Relaxed structures from a DFT study of an adlayer of (CH3)3CN on Mo(111)

They can include metastable forms and reference structures, such as a clean host or a free molecule. Learned potentials proposed many of the starting structures, and made any amorphous part.

A slab (C16H36Mo108N4), relaxed in rev-vdW-DF2 with the first 54 atoms held:
164
Lattice="13.3588 0 0 -6.6794 11.5691 0 0 0 30" pbc="T T F"
Mo 0 2.571 6
Mo 4.453 2.571 6
Mo 8.906 2.571 6
Mo -2.226 6.427 6
Mo 2.227 6.427 6
Mo 6.679 6.427 6
Mo -4.453 10.284 6
Mo 0 10.284 6
Mo 4.453 10.284 6
Mo 2.227 1.286 6.909
Mo 6.679 1.286 6.909
Mo 11.132 1.286 6.909
Mo 0 5.142 6.909
Mo 4.453 5.142 6.909
Mo 8.906 5.142 6.909
Mo -2.226 8.998 6.909
Mo 2.226 8.998 6.909
Mo 6.679 8.998 6.909
Mo 0 0 7.818
Mo 4.453 0 7.818
Mo 8.906 0 7.818
Mo -2.227 3.856 7.818
Mo 2.226 3.856 7.818
Mo 6.679 3.856 7.818
Mo -4.453 7.713 7.818
Mo 0 7.713 7.818
Mo 4.453 7.713 7.818
Mo 0 2.571 8.727
Mo 4.453 2.571 8.727
Mo 8.906 2.571 8.727
Mo -2.226 6.427 8.727
Mo 2.227 6.427 8.727
Mo 6.679 6.427 8.727
Mo -4.453 10.284 8.727
Mo 0 10.284 8.727
Mo 4.453 10.284 8.727
Mo 2.227 1.286 9.636
Mo 6.679 1.286 9.636
Mo 11.132 1.286 9.636
Mo 0 5.142 9.636
Mo 4.453 5.142 9.636
Mo 8.906 5.142 9.636
Mo -2.226 8.998 9.636
Mo 2.226 8.998 9.636
Mo 6.679 8.998 9.636
Mo 0 0 10.545
Mo 4.453 0 10.545
Mo 8.906 0 10.545
Mo -2.227 3.856 10.545
Mo 2.226 3.856 10.545
Mo 6.679 3.856 10.545
Mo -4.453 7.713 10.545
Mo 0 7.713 10.545
Mo 4.453 7.713 10.545
Mo 0.003 2.567 11.467
Mo 4.447 2.573 11.468
Mo 8.906 2.576 11.459
Mo -2.225 6.421 11.477
Mo 2.222 6.431 11.471
Mo 6.679 6.425 11.463
Mo -4.445 10.28 11.463
Mo 0.008 10.282 11.477
Mo 4.447 10.285 11.469
Mo 11.144 1.281 12.334
Mo 2.23 1.28 12.378
Mo 6.693 1.286 12.354
Mo -0.008 5.125 12.376
Mo 4.449 5.147 12.368
Mo 8.918 5.149 12.382
Mo -2.213 8.991 12.399
Mo 2.22 9.01 12.409
Mo 6.669 9.004 12.352
Mo 4.481 0.007 13.298
Mo 8.913 0.042 13.335
Mo -2.203 3.83 13.337
Mo 6.675 3.841 13.286
Mo 2.195 3.876 13.311
Mo 0.004 7.687 13.314
Mo 4.459 7.729 13.303
Mo 8.889 7.716 13.297
Mo 6.69 11.531 13.302
Mo 8.877 2.59 14.149
Mo 0.008 2.588 14.237
Mo 4.447 2.576 14.183
Mo -2.2 6.402 14.227
Mo 2.207 6.434 14.194
Mo 6.677 6.44 14.182
Mo -4.448 10.252 14.185
Mo 0.013 10.312 14.234
Mo 4.444 10.268 14.241
Mo 11.228 1.231 15.004
Mo 2.234 1.286 15.004
Mo 4.45 5.144 15.004
Mo 8.916 5.139 15.017
Mo -2.223 8.984 15.034
Mo 6.686 1.298 15.147
Mo 2.215 9.042 15.051
Mo 6.666 8.981 15.139
Mo -0.043 5.115 15.198
Mo 4.433 0.001 15.815
Mo 2.296 3.827 15.777
Mo 6.678 3.971 15.769
Mo 0.053 7.719 15.831
Mo 4.359 7.652 15.78
Mo 8.9 7.697 15.825
Mo -6.557 11.547 15.777
Mo 9.034 0.27 15.863
Mo 10.932 3.611 15.861
N 5.735 1.015 16.91
N 10.367 1.713 16.864
N 0.162 6.074 16.948
N 7.425 8.443 16.93
H -0.44 0.994 17.82
H 5.603 3.588 17.834
H 7.319 2.916 17.891
H 5.398 6.944 17.879
H 4.936 8.719 17.92
H 4.403 10.869 17.89
H 2.411 5.014 18.031
H -0.785 2.707 18.076
H 1.057 3.799 18.075
H 3.665 2.166 18.244
C 10.811 1.425 18.254
C 5.733 1.474 18.293
C 7.034 8.302 18.326
C 12.308 1.699 18.427
C 6.308 2.897 18.355
C 0.446 5.875 18.364
H 1.989 7.416 18.448
C 5.545 7.92 18.394
C 1.457 4.729 18.526
H 7.717 6.235 18.467
H 2.787 11.277 18.523
H -1.353 4.678 18.615
H 6.681 10.432 18.577
C 3.862 11.521 18.596
H 7.598 0.446 18.698
H 3.853 0.478 18.784
C 4.295 1.488 18.843
H 0.347 8.008 18.821
H 8.949 7.445 18.919
H 10.174 3.396 18.951
H -1.568 6.398 18.991
C 1.045 7.163 18.957
C 7.876 7.195 18.985
H -5.022 9.913 18.983
C 6.587 0.503 19.124
C -0.874 5.549 19.084
C 7.274 9.635 19.052
H -0.531 11.064 19.083
H 8.957 2.121 19.161
C 10.031 2.337 19.218
H 6.415 3.282 19.383
H 5.175 7.8 19.426
H -0.727 1.581 19.475
H 1.692 4.511 19.581
H 4.18 11.273 19.623
H 4.275 1.811 19.896
H 1.239 7.053 20.037
H 7.618 7.074 20.049
H 6.986 9.574 20.115
H 6.66 0.824 20.176
H -0.71 5.331 20.151
H 10.36 2.192 20.26

A slab (C16H36Mo108N4), relaxed in rev-vdW-DF2 with the first 54 atoms held:
164
Lattice="13.3588 0 0 -6.6794 11.5691 0 0 0 30" pbc="T T F"
Mo 0 2.571 6
Mo 4.453 2.571 6
Mo 8.906 2.571 6
Mo -2.226 6.427 6
Mo 2.227 6.427 6
Mo 6.679 6.427 6
Mo -4.453 10.284 6
Mo 0 10.284 6
Mo 4.453 10.284 6
Mo 2.227 1.286 6.909
Mo 6.679 1.286 6.909
Mo 11.132 1.286 6.909
Mo 0 5.142 6.909
Mo 4.453 5.142 6.909
Mo 8.906 5.142 6.909
Mo -2.226 8.998 6.909
Mo 2.226 8.998 6.909
Mo 6.679 8.998 6.909
Mo 0 0 7.818
Mo 4.453 0 7.818
Mo 8.906 0 7.818
Mo -2.227 3.856 7.818
Mo 2.226 3.856 7.818
Mo 6.679 3.856 7.818
Mo -4.453 7.713 7.818
Mo 0 7.713 7.818
Mo 4.453 7.713 7.818
Mo 0 2.571 8.727
Mo 4.453 2.571 8.727
Mo 8.906 2.571 8.727
Mo -2.226 6.427 8.727
Mo 2.227 6.427 8.727
Mo 6.679 6.427 8.727
Mo -4.453 10.284 8.727
Mo 0 10.284 8.727
Mo 4.453 10.284 8.727
Mo 2.227 1.286 9.636
Mo 6.679 1.286 9.636
Mo 11.132 1.286 9.636
Mo 0 5.142 9.636
Mo 4.453 5.142 9.636
Mo 8.906 5.142 9.636
Mo -2.226 8.998 9.636
Mo 2.226 8.998 9.636
Mo 6.679 8.998 9.636
Mo 0 0 10.545
Mo 4.453 0 10.545
Mo 8.906 0 10.545
Mo -2.227 3.856 10.545
Mo 2.226 3.856 10.545
Mo 6.679 3.856 10.545
Mo -4.453 7.713 10.545
Mo 0 7.713 10.545
Mo 4.453 7.713 10.545
Mo 0.003 2.567 11.467
Mo 4.447 2.573 11.468
Mo 8.906 2.576 11.459
Mo -2.225 6.421 11.477
Mo 2.222 6.431 11.471
Mo 6.679 6.425 11.463
Mo -4.445 10.28 11.464
Mo 0.008 10.283 11.477
Mo 4.447 10.285 11.469
Mo 11.144 1.28 12.334
Mo 2.23 1.28 12.378
Mo 6.693 1.286 12.355
Mo -0.008 5.125 12.376
Mo 4.45 5.147 12.368
Mo 8.919 5.149 12.382
Mo -2.213 8.991 12.399
Mo 2.219 9.01 12.409
Mo 6.669 9.004 12.352
Mo 4.481 0.007 13.299
Mo 8.913 0.042 13.335
Mo -2.203 3.83 13.337
Mo 6.675 3.841 13.286
Mo 2.195 3.876 13.312
Mo 0.004 7.687 13.314
Mo 4.46 7.729 13.303
Mo 8.889 7.716 13.297
Mo 6.689 11.531 13.303
Mo 8.877 2.59 14.149
Mo 0.008 2.588 14.237
Mo 4.447 2.576 14.183
Mo -2.2 6.402 14.227
Mo 2.207 6.435 14.194
Mo 6.677 6.44 14.182
Mo -4.448 10.252 14.185
Mo 0.013 10.312 14.234
Mo 4.443 10.267 14.241
Mo 11.228 1.231 15.004
Mo 2.234 1.286 15.004
Mo 4.45 5.144 15.003
Mo 8.916 5.14 15.017
Mo -2.223 8.984 15.034
Mo 6.686 1.299 15.148
Mo 2.215 9.042 15.051
Mo 6.665 8.98 15.14
Mo -0.043 5.115 15.198
Mo 4.433 0.001 15.815
Mo 2.295 3.828 15.777
Mo 6.678 3.972 15.769
Mo 0.054 7.718 15.831
Mo 4.359 7.652 15.781
Mo 8.9 7.698 15.825
Mo -6.557 11.547 15.777
Mo 9.034 0.27 15.863
Mo 10.932 3.611 15.862
N 5.733 1.018 16.91
N 10.366 1.713 16.866
N 0.16 6.074 16.949
N 7.425 8.442 16.931
H -0.443 0.982 17.823
H 5.6 3.594 17.83
H 7.316 2.92 17.891
H 5.399 6.938 17.874
H 4.933 8.713 17.922
H 4.392 10.864 17.888
H 2.405 5.025 18.044
H -0.782 2.697 18.081
H 1.059 3.804 18.084
H 3.66 2.173 18.236
C 10.809 1.421 18.254
C 5.728 1.48 18.293
C 7.032 8.297 18.327
C 12.307 1.689 18.43
C 6.304 2.903 18.354
C 0.434 5.876 18.367
C 5.545 7.913 18.393
C 1.451 4.736 18.535
H 7.72 6.232 18.463
H 1.965 7.427 18.464
H 2.778 11.278 18.522
H -1.359 4.667 18.597
H 6.672 10.426 18.582
C 3.854 11.517 18.595
H 7.592 0.454 18.71
H 3.846 0.487 18.782
C 4.289 1.497 18.838
H 0.316 8.008 18.825
H 8.948 7.444 18.924
H 10.181 3.393 18.958
H -1.589 6.385 18.978
C 1.019 7.168 18.965
C 7.875 7.191 18.985
H -5.029 9.912 18.988
C 6.578 0.511 19.129
C -0.89 5.54 19.074
C 7.268 9.63 19.056
H -0.538 11.071 19.087
H 8.957 2.123 19.16
C 10.031 2.334 19.22
H 6.409 3.289 19.381
H 5.175 7.788 19.425
H -0.73 1.568 19.478
H 1.681 4.521 19.592
H 4.17 11.267 19.622
H 4.266 1.824 19.89
H 1.205 7.058 20.046
H 7.614 7.066 20.048
H -0.734 5.318 20.143
H 6.98 9.565 20.118
H 6.645 0.833 20.181
H 10.357 2.183 20.262

A slab (C16H36Mo108N4), relaxed in rev-vdW-DF2 with the first 54 atoms held:
164
Lattice="13.3588 0 0 -6.6794 11.5691 0 0 0 30" pbc="T T F"
Mo 0 2.571 6
Mo 4.453 2.571 6
Mo 8.906 2.571 6
Mo -2.226 6.427 6
Mo 2.227 6.427 6
Mo 6.679 6.427 6
Mo -4.453 10.284 6
Mo 0 10.284 6
Mo 4.453 10.284 6
Mo 2.227 1.286 6.909
Mo 6.679 1.286 6.909
Mo 11.132 1.286 6.909
Mo 0 5.142 6.909
Mo 4.453 5.142 6.909
Mo 8.906 5.142 6.909
Mo -2.226 8.998 6.909
Mo 2.226 8.998 6.909
Mo 6.679 8.998 6.909
Mo 0 0 7.818
Mo 4.453 0 7.818
Mo 8.906 0 7.818
Mo -2.227 3.856 7.818
Mo 2.226 3.856 7.818
Mo 6.679 3.856 7.818
Mo -4.453 7.713 7.818
Mo 0 7.713 7.818
Mo 4.453 7.713 7.818
Mo 0 2.571 8.727
Mo 4.453 2.571 8.727
Mo 8.906 2.571 8.727
Mo -2.226 6.427 8.727
Mo 2.227 6.427 8.727
Mo 6.679 6.427 8.727
Mo -4.453 10.284 8.727
Mo 0 10.284 8.727
Mo 4.453 10.284 8.727
Mo 2.227 1.286 9.636
Mo 6.679 1.286 9.636
Mo 11.132 1.286 9.636
Mo 0 5.142 9.636
Mo 4.453 5.142 9.636
Mo 8.906 5.142 9.636
Mo -2.226 8.998 9.636
Mo 2.226 8.998 9.636
Mo 6.679 8.998 9.636
Mo 0 0 10.545
Mo 4.453 0 10.545
Mo 8.906 0 10.545
Mo -2.227 3.856 10.545
Mo 2.226 3.856 10.545
Mo 6.679 3.856 10.545
Mo -4.453 7.713 10.545
Mo 0 7.713 10.545
Mo 4.453 7.713 10.545
Mo 0 2.567 11.473
Mo 4.451 2.567 11.466
Mo 8.904 2.573 11.467
Mo -2.228 6.426 11.47
Mo 2.229 6.429 11.471
Mo 6.682 6.432 11.469
Mo -4.459 10.284 11.471
Mo 0.003 10.286 11.463
Mo 4.453 10.277 11.469
Mo 2.214 1.286 12.392
Mo 6.678 1.282 12.364
Mo 11.143 1.268 12.362
Mo 0.003 5.138 12.39
Mo 8.908 5.148 12.383
Mo 4.467 5.15 12.36
Mo -2.24 9.004 12.352
Mo 2.229 8.993 12.379
Mo 6.679 8.983 12.364
Mo 8.934 0.012 13.298
Mo 11.131 3.834 13.296
Mo 2.249 3.861 13.299
Mo 6.661 3.868 13.302
Mo -4.454 7.738 13.321
Mo -0.018 7.728 13.291
Mo 4.481 7.694 13.328
Mo -2.234 11.548 13.294
Mo 6.653 11.543 13.331
Mo -0.021 2.564 14.218
Mo 4.45 2.574 14.182
Mo 8.906 2.575 14.177
Mo 2.244 6.408 14.199
Mo -2.218 6.452 14.195
Mo -4.457 10.283 14.212
Mo -0.004 10.283 14.184
Mo 4.463 10.289 14.21
Mo 6.677 6.426 14.264
Mo 2.208 1.289 15.03
Mo 6.681 1.284 15
Mo 0.012 5.146 15.022
Mo 8.91 5.149 15.015
Mo 2.223 9.002 15.006
Mo -2.221 9.024 15.141
Mo 11.137 1.287 15.158
Mo 4.467 5.133 15.151
Mo 6.683 8.983 15.152
Mo 4.461 0.101 15.778
Mo 2.243 3.829 15.824
Mo 6.753 3.799 15.778
Mo 11.105 3.885 15.811
Mo -4.407 7.65 15.79
Mo 0.013 7.72 15.817
Mo 4.38 7.74 15.783
Mo 2.139 11.519 15.773
Mo 6.689 11.492 15.882
N 10.923 2.249 16.913
N 3.717 4.576 16.936
N -1.336 8.661 16.925
N 6.692 9.796 16.991
H -1.074 11.21 17.829
H 8.671 1.127 17.922
H 6.469 7.23 17.852
H -2.824 10.649 17.91
H 3.382 11.503 17.917
H 5.768 3.144 17.961
H 6.183 4.926 17.964
H 8.16 7.743 18.078
C 10.615 2.003 18.314
C 4.085 4.465 18.341
H 4.546 8.922 18.324
C -1.337 9.11 18.312
H 0.777 9.655 18.308
C 9.627 0.83 18.41
H 9.038 3.507 18.417
C 5.582 4.127 18.448
C 6.693 9.339 18.382
C -1.813 10.57 18.367
H 12.439 0.854 18.513
H 3.455 2.383 18.502
C 7.124 7.869 18.465
H 4.364 6.61 18.554
H -3.291 8.249 18.714
H 10.657 4.119 18.846
H 0.456 7.98 18.833
H -4.677 10.105 18.802
C 9.976 3.256 18.939
H 2.182 3.566 18.91
C 0.088 9.019 18.888
C 11.933 1.682 19.034
H -0.757 2.555 18.995
C 3.26 3.346 19.001
C 3.792 5.803 19.039
H 2.723 6.046 18.95
C 5.273 9.455 18.965
H 4.958 10.503 19.014
H -1.928 7.163 19.072
C -2.274 8.206 19.129
C -5.693 10.196 19.209
H -5.974 11.258 19.174
H 9.383 0.547 19.447
H -1.889 10.966 19.393
H 5.93 4.041 19.491
H 7.13 7.498 19.503
H 0.112 9.334 19.944
H 9.762 3.101 20.009
H 5.223 9.025 19.978
H 11.77 1.397 20.087
H 3.5 3.249 20.072
H 4.069 5.773 20.105
H -2.313 8.517 20.185
H -5.679 9.874 20.263

A slab (C16H36Mo108N4), relaxed in rev-vdW-DF2 with the first 54 atoms held:
164
Lattice="13.3588 0 0 -6.6794 11.5691 0 0 0 30" pbc="T T F"
Mo 0 2.571 6
Mo 4.453 2.571 6
Mo 8.906 2.571 6
Mo -2.226 6.427 6
Mo 2.227 6.427 6
Mo 6.679 6.427 6
Mo -4.453 10.284 6
Mo 0 10.284 6
Mo 4.453 10.284 6
Mo 2.227 1.286 6.909
Mo 6.679 1.286 6.909
Mo 11.132 1.286 6.909
Mo 0 5.142 6.909
Mo 4.453 5.142 6.909
Mo 8.906 5.142 6.909
Mo -2.226 8.998 6.909
Mo 2.226 8.998 6.909
Mo 6.679 8.998 6.909
Mo 0 0 7.818
Mo 4.453 0 7.818
Mo 8.906 0 7.818
Mo -2.227 3.856 7.818
Mo 2.226 3.856 7.818
Mo 6.679 3.856 7.818
Mo -4.453 7.713 7.818
Mo 0 7.713 7.818
Mo 4.453 7.713 7.818
Mo 0 2.571 8.727
Mo 4.453 2.571 8.727
Mo 8.906 2.571 8.727
Mo -2.226 6.427 8.727
Mo 2.227 6.427 8.727
Mo 6.679 6.427 8.727
Mo -4.453 10.284 8.727
Mo 0 10.284 8.727
Mo 4.453 10.284 8.727
Mo 2.227 1.286 9.636
Mo 6.679 1.286 9.636
Mo 11.132 1.286 9.636
Mo 0 5.142 9.636
Mo 4.453 5.142 9.636
Mo 8.906 5.142 9.636
Mo -2.226 8.998 9.636
Mo 2.226 8.998 9.636
Mo 6.679 8.998 9.636
Mo 0 0 10.545
Mo 4.453 0 10.545
Mo 8.906 0 10.545
Mo -2.227 3.856 10.545
Mo 2.226 3.856 10.545
Mo 6.679 3.856 10.545
Mo -4.453 7.713 10.545
Mo 0 7.713 10.545
Mo 4.453 7.713 10.545
Mo 0 2.567 11.47
Mo 4.452 2.578 11.466
Mo 8.905 2.569 11.466
Mo -2.227 6.431 11.47
Mo 2.229 6.427 11.47
Mo 6.678 6.432 11.469
Mo -4.455 10.279 11.472
Mo -0.002 10.286 11.468
Mo 4.46 10.287 11.469
Mo 2.209 1.29 12.36
Mo 6.678 1.285 12.374
Mo 11.142 1.29 12.387
Mo 0 5.141 12.386
Mo 4.449 5.15 12.382
Mo 8.894 5.154 12.354
Mo -2.227 8.998 12.384
Mo 2.245 9 12.36
Mo 6.69 9.007 12.355
Mo 4.433 0.019 13.301
Mo 2.225 3.833 13.296
Mo 6.696 3.875 13.295
Mo 11.111 3.866 13.299
Mo 0.019 7.728 13.293
Mo 4.463 7.744 13.321
Mo 8.884 7.702 13.311
Mo 2.233 11.539 13.294
Mo -6.654 11.564 13.329
Mo 4.442 2.572 14.18
Mo 8.902 2.578 14.178
Mo -2.249 6.411 14.198
Mo 2.217 6.444 14.206
Mo 6.679 6.431 14.209
Mo -4.449 10.291 14.215
Mo 0.002 10.287 14.182
Mo 4.452 10.27 14.208
Mo 0.028 2.566 14.255
Mo 6.683 1.282 15.003
Mo 11.126 1.282 15.015
Mo 0.005 5.138 15.022
Mo 4.439 5.145 15.019
Mo -2.225 8.987 15.012
Mo 6.7 8.994 15.135
Mo 2.238 1.286 15.166
Mo 8.89 5.128 15.154
Mo 2.233 8.988 15.154
Mo 4.461 0.024 15.833
Mo 13.306 0.037 15.783
Mo 8.916 0.108 15.772
Mo 6.587 3.819 15.777
Mo -2.214 3.853 15.823
Mo 2.235 3.978 15.788
Mo -4.369 7.706 15.788
Mo -0.032 7.722 15.811
Mo 4.516 7.734 15.871
N 9.637 4.504 16.935
N 1.3 8.699 16.912
N 3.09 0.951 16.963
N 5.979 8.557 16.971
H 3.489 3.522 17.645
H 7.554 2.957 17.747
H -5.068 9.695 17.765
H 1.092 11.242 17.837
H 1.687 3.112 17.88
H 2.834 10.653 17.917
H 7.179 4.749 17.951
H 8.414 7.912 18.023
H 9.817 2.084 18.152
C 3.067 1.494 18.32
C 2.726 2.991 18.268
C 7.746 3.88 18.348
C 9.25 4.187 18.307
C 1.321 9.134 18.301
H -0.786 9.69 18.323
H 5.221 1.82 18.382
C 6.425 8.705 18.354
C 7.951 8.855 18.393
C 1.82 10.586 18.371
H 6.023 10.852 18.356
H 3.256 8.223 18.587
H 1.011 0.889 18.671
H 6.49 6.568 18.724
C 10.03 2.954 18.797
H 11.116 3.145 18.757
H -0.47 8.014 18.843
H 9.003 6.263 18.914
C -0.095 9.05 18.896
H 4.701 0.232 19.013
C 4.446 1.304 18.974
H 1.893 7.172 19.038
H 4.686 9.865 18.983
C 5.78 9.961 18.965
H -2.711 5.623 19.147
C 2.269 8.206 19.073
C 1.994 0.785 19.158
C 9.577 5.379 19.22
H 4.948 7.315 19.185
C 6.036 7.461 19.173
H 2.747 3.473 19.259
H -4.452 11.285 19.252
H 7.369 3.679 19.364
H -5.022 8.99 19.417
H 1.898 10.971 19.401
H 9.765 2.703 19.838
H 4.461 1.699 20.003
H -0.104 9.365 19.953
H 6.139 10.139 19.992
H 2.383 8.517 20.125
H 1.931 1.221 20.168
H 6.385 7.55 20.215
H 9.331 5.152 20.27

A slab (C20H45Mo108N5), relaxed in rev-vdW-DF2 with the first 54 atoms held:
178
Lattice="13.3588 0 0 -6.6794 11.5691 0 0 0 30" pbc="T T F"
Mo 0 2.571 6
Mo 4.453 2.571 6
Mo 8.906 2.571 6
Mo -2.226 6.427 6
Mo 2.227 6.427 6
Mo 6.679 6.427 6
Mo -4.453 10.284 6
Mo 0 10.284 6
Mo 4.453 10.284 6
Mo 2.227 1.286 6.909
Mo 6.679 1.286 6.909
Mo 11.132 1.286 6.909
Mo 0 5.142 6.909
Mo 4.453 5.142 6.909
Mo 8.906 5.142 6.909
Mo -2.226 8.998 6.909
Mo 2.226 8.998 6.909
Mo 6.679 8.998 6.909
Mo 0 0 7.818
Mo 4.453 0 7.818
Mo 8.906 0 7.818
Mo -2.227 3.856 7.818
Mo 2.226 3.856 7.818
Mo 6.679 3.856 7.818
Mo -4.453 7.713 7.818
Mo 0 7.713 7.818
Mo 4.453 7.713 7.818
Mo 0 2.571 8.727
Mo 4.453 2.571 8.727
Mo 8.906 2.571 8.727
Mo -2.226 6.427 8.727
Mo 2.227 6.427 8.727
Mo 6.679 6.427 8.727
Mo -4.453 10.284 8.727
Mo 0 10.284 8.727
Mo 4.453 10.284 8.727
Mo 2.227 1.286 9.636
Mo 6.679 1.286 9.636
Mo 11.132 1.286 9.636
Mo 0 5.142 9.636
Mo 4.453 5.142 9.636
Mo 8.906 5.142 9.636
Mo -2.226 8.998 9.636
Mo 2.226 8.998 9.636
Mo 6.679 8.998 9.636
Mo 0 0 10.545
Mo 4.453 0 10.545
Mo 8.906 0 10.545
Mo -2.227 3.856 10.545
Mo 2.226 3.856 10.545
Mo 6.679 3.856 10.545
Mo -4.453 7.713 10.545
Mo 0 7.713 10.545
Mo 4.453 7.713 10.545
Mo 4.46 10.285 11.447
Mo 0.001 2.583 11.488
Mo 4.463 2.582 11.47
Mo 8.9 2.578 11.476
Mo -2.239 6.408 11.476
Mo 2.217 6.425 11.459
Mo 6.682 6.427 11.472
Mo -4.452 10.279 11.47
Mo -0.009 10.277 11.452
Mo 2.216 8.984 12.302
Mo 2.233 1.308 12.396
Mo 6.683 1.289 12.392
Mo 11.13 1.308 12.382
Mo -0.01 5.11 12.407
Mo 8.894 5.142 12.384
Mo 4.476 5.166 12.366
Mo -2.232 8.974 12.365
Mo 6.69 8.985 12.374
Mo 0.009 0.02 13.25
Mo 2.261 3.885 13.318
Mo 6.671 3.9 13.332
Mo -4.438 7.692 13.328
Mo -0.046 7.709 13.286
Mo 4.438 7.709 13.318
Mo -2.208 11.537 13.277
Mo 2.206 11.521 13.262
Mo 11.114 3.838 13.362
Mo 4.483 10.279 14.11
Mo 4.472 2.608 14.188
Mo 8.892 2.565 14.22
Mo -2.247 6.435 14.231
Mo 2.249 6.432 14.172
Mo -4.428 10.261 14.186
Mo -0.028 10.287 14.178
Mo 6.678 6.449 14.279
Mo 0.069 2.587 14.413
Mo 2.141 8.948 14.95
Mo 10.965 1.165 15.029
Mo 2.332 1.288 15.001
Mo 6.712 1.291 15.014
Mo 0.021 5.19 15.035
Mo 6.671 9.017 15.02
Mo 8.898 5.109 15.16
Mo 4.451 5.225 15.178
Mo -2.244 8.987 15.201
Mo 0.001 0.056 15.67
Mo 4.493 0.003 15.815
Mo 6.655 3.78 15.781
Mo -0.045 7.615 15.794
Mo 8.813 7.778 15.824
Mo 4.348 8.019 15.848
Mo 2.358 11.334 15.832
Mo -2.16 3.786 15.918
Mo 2.299 3.909 15.853
N -0.953 2.012 16.325
N 2.959 9.5 16.817
N 9.785 4.681 16.947
N 3.741 4.733 17.001
N -2.369 9.968 16.984
H 1.16 0.812 17.63
H 7.994 6.534 17.62
H 1.623 7.399 17.637
H 0.342 8.715 17.689
H 0.855 10.978 17.702
C -0.679 1.973 17.817
H 1.097 3.193 17.804
H -3.646 7.181 17.833
H -0.396 4.162 17.898
H 6.167 5.52 17.894
H -4.74 10.57 17.859
H 6.369 11.372 18.065
H 3.753 0.689 18.22
C 0.202 0.781 18.2
H 10.614 2.547 18.244
H 5.422 3.026 18.165
C 0.076 3.23 18.247
H 5.014 6.819 18.168
C 1.259 8.3 18.173
C 2.331 9.405 18.156
H 10.934 0.807 18.27
H 7.62 4.03 18.32
C 9.505 5.121 18.317
C 8.913 6.528 18.251
C 4.174 4.816 18.396
H -4.557 8.904 18.377
C -2.712 10.097 18.406
H 9.046 0.005 18.507
C 11.348 1.789 18.548
C 5.321 5.82 18.532
C 1.637 10.747 18.464
C -4.228 9.928 18.582
H 5.396 0.165 18.712
H -1.815 5.806 18.658
H 3.805 2.723 18.823
C 4.65 3.426 18.849
C -2.359 11.531 18.838
H -1.983 8.089 18.852
C 8.5 4.157 18.972
H 2.638 6.234 19.015
H 8.937 3.162 19.125
H 3.887 8.18 19.08
H 2.184 4.532 19.241
C -2.584 5.218 19.184
H 8.647 6.933 19.24
H 0.951 7.998 19.188
C 3.401 9.153 19.226
H 4.179 9.931 19.16
H 0.486 0.83 19.264
H 0.189 3.269 19.343
C 3.013 5.248 19.307
C -1.955 9.097 19.289
H -2.171 4.231 19.416
H -0.904 9.394 19.395
H 1.116 10.732 19.437
H 11.483 1.824 19.642
H 5.667 5.918 19.575
H -4.544 10.185 19.607
H 4.05 0.153 19.89
H 5.062 3.454 19.872
H 8.157 4.544 19.945
H -2.814 5.717 20.139
H 2.967 9.17 20.239
H -2.399 9.056 20.297
H 3.344 5.298 20.357
